Relaxed point defects in Ta4Nb2C5 (C2/m)

Each is one defect in a periodic cell, named by the atoms that it adds and removes. Nearby atoms may have rearranged, and its site needn't be the most stable one. Unless it was free, the lattice is the bulk crystal's, which may come from another functional.

One interstitial C atom (C31Nb12Ta24), relaxed in r2SCAN with the lattice free:
67
Lattice="0 9.4572 0 6.3677 -4.7286 5.1533 3.6412 0 -10.2799" pbc="T T T"
Nb 4.61 4.739 -9.058
Ta 4.506 1.671 -9.025
Ta 4.506 7.807 -9.025
C 2.738 1.594 -7.714
C 5.463 3.15 -7.702
C 5.463 6.328 -7.702
C 2.738 7.884 -7.714
Ta 6.411 -1.608 -6.403
Nb 3.569 0.01 -6.374
Ta 6.411 1.629 -6.403
Ta 3.682 3.1 -6.41
Nb 6.322 4.739 -6.397
Ta 3.682 6.378 -6.41
C 1.833 0.01 -5.155
C 7.276 -3.114 -5.131
C 7.298 0.01 -5.118
C 4.553 1.612 -5.14
C 7.276 3.134 -5.131
C 4.54 4.739 -5.13
C 4.553 7.866 -5.14
Ta 8.155 -1.635 -3.864
Nb 5.549 0.01 -3.904
Ta 2.691 1.649 -3.874
Ta 8.155 1.655 -3.864
Ta 5.411 3.094 -3.873
Nb 2.803 4.739 -3.911
Nb 8.281 4.739 -3.882
Ta 5.411 6.383 -3.873
Ta 2.691 7.828 -3.874
C 6.37 -1.573 -2.566
C 6.37 1.593 -2.566
C 3.635 3.155 -2.57
C 3.635 6.322 -2.57
Ta 7.329 -3.074 -1.259
Ta 4.586 -1.635 -1.268
Ta 4.586 1.655 -1.268
Ta 1.867 3.078 -1.259
Ta 7.329 3.094 -1.259
Ta 1.867 6.399 -1.259
Nb 1.763 0.01 -1.226
Nb 7.191 0.01 -1.227
Nb 4.46 4.739 -1.25
C 5.465 -3.114 0
C 8.187 -1.592 0.008
C 0.002 0.01 0.001
C 5.443 0.01 -0.014
C 2.724 1.598 0.001
C 8.187 1.612 0.008
C 5.465 3.134 0
C 0.008 3.151 -0.005
C 2.729 4.739 -0.006
C 0.008 6.327 -0.005
C 2.724 7.879 0.001
Nb 3.695 0.01 1.205
Ta 6.329 -1.608 1.271
Ta 6.329 1.629 1.271
Ta 3.622 3.145 1.303
Nb 6.418 4.739 1.266
Ta 3.622 6.333 1.303
C 7.277 -3.129 2.57
C 4.55 -1.563 2.574
C 4.55 1.584 2.574
C 7.277 3.15 2.57
C 4.55 4.739 2.574
Ta 5.477 -3.124 3.845
Ta 5.477 3.145 3.845
Nb 5.405 0.01 3.944
